Relaxed structures: P63/mmc Be(0001) on R-3m Bi2Te3(0001)

4 cells of Be(0001) on 1 of Bi2Te3(0001), with [2-1-10] along [1-210]; the film is strained by −2.9% and −2.9% in the plane and −0.2% along its normal. The learned potential PET-MAD placed the film on the substrate, for up to three pairs of terminations. DFT then relaxed up to 6 Å on each side of the interface, with the rest of the substrate held and the rest of the film rigid, and the same atoms of each slab alone.

The interface (Be24Bi6Te9), relaxed in r2SCAN+rVV10:
39
Lattice="4.3932 0 0 -2.1966 3.8046 0 0 0 53.76" pbc="T T F"
Te 0.007 0.005 6.703
Bi 2.203 1.273 8.41
Te 0.003 2.54 10.474
Bi 0 0 12.511
Te 2.197 1.268 14.23
Te 0 2.536 17.242
Bi 0 0 18.961
Te 2.197 1.268 21
Bi 0 2.536 23.038
Te 0 0 24.757
Te 2.197 1.268 27.769
Bi 0 2.536 29.488
Te -2.187 3.796 31.509
Bi 2.185 1.27 33.534
Te -0.007 2.536 35.302
Be 2.212 0.071 38.024
Be -1.102 1.939 38.008
Be 1.132 1.94 38.011
Be 0.017 0.046 38.111
Be 0.013 2.585 39.835
Be 1.111 0.68 39.92
Be 3.311 0.681 39.919
Be 2.212 2.587 39.919
Be 0.035 0.036 41.737
Be 2.23 0.037 41.716
Be -1.064 1.94 41.713
Be 1.134 1.938 41.715
Be 1.124 0.676 43.532
Be 3.321 0.676 43.532
Be 0.026 2.578 43.532
Be 2.222 2.578 43.532
Be 0.023 0.043 45.316
Be 2.22 0.043 45.316
Be -1.075 1.945 45.316
Be 1.121 1.945 45.316
Be 1.121 0.674 47.156
Be 3.317 0.674 47.156
Be 0.022 2.577 47.156
Be 2.219 2.577 47.156

The strained slab of P63/mmc Be(0001) alone (Be24), relaxed in r2SCAN+rVV10:
24
Lattice="4.3932 0 0 -2.1966 3.8046 0 0 0 22.4" pbc="T T F"
Be 0.034 0.038 6.57
Be 2.23 0.038 6.57
Be -1.065 1.94 6.57
Be 1.132 1.94 6.57
Be 1.111 0.683 8.447
Be 3.308 0.683 8.447
Be 0.013 2.585 8.447
Be 2.21 2.585 8.447
Be 0.037 0.033 10.276
Be 2.234 0.033 10.276
Be -1.061 1.935 10.276
Be 1.136 1.935 10.276
Be 1.124 0.672 12.087
Be 3.321 0.672 12.087
Be 0.026 2.575 12.087
Be 2.223 2.575 12.087
Be 0.024 0.039 13.871
Be 2.22 0.039 13.871
Be -1.075 1.942 13.871
Be 1.122 1.942 13.871
Be 1.121 0.671 15.711
Be 3.318 0.671 15.711
Be 0.023 2.574 15.711
Be 2.219 2.574 15.711
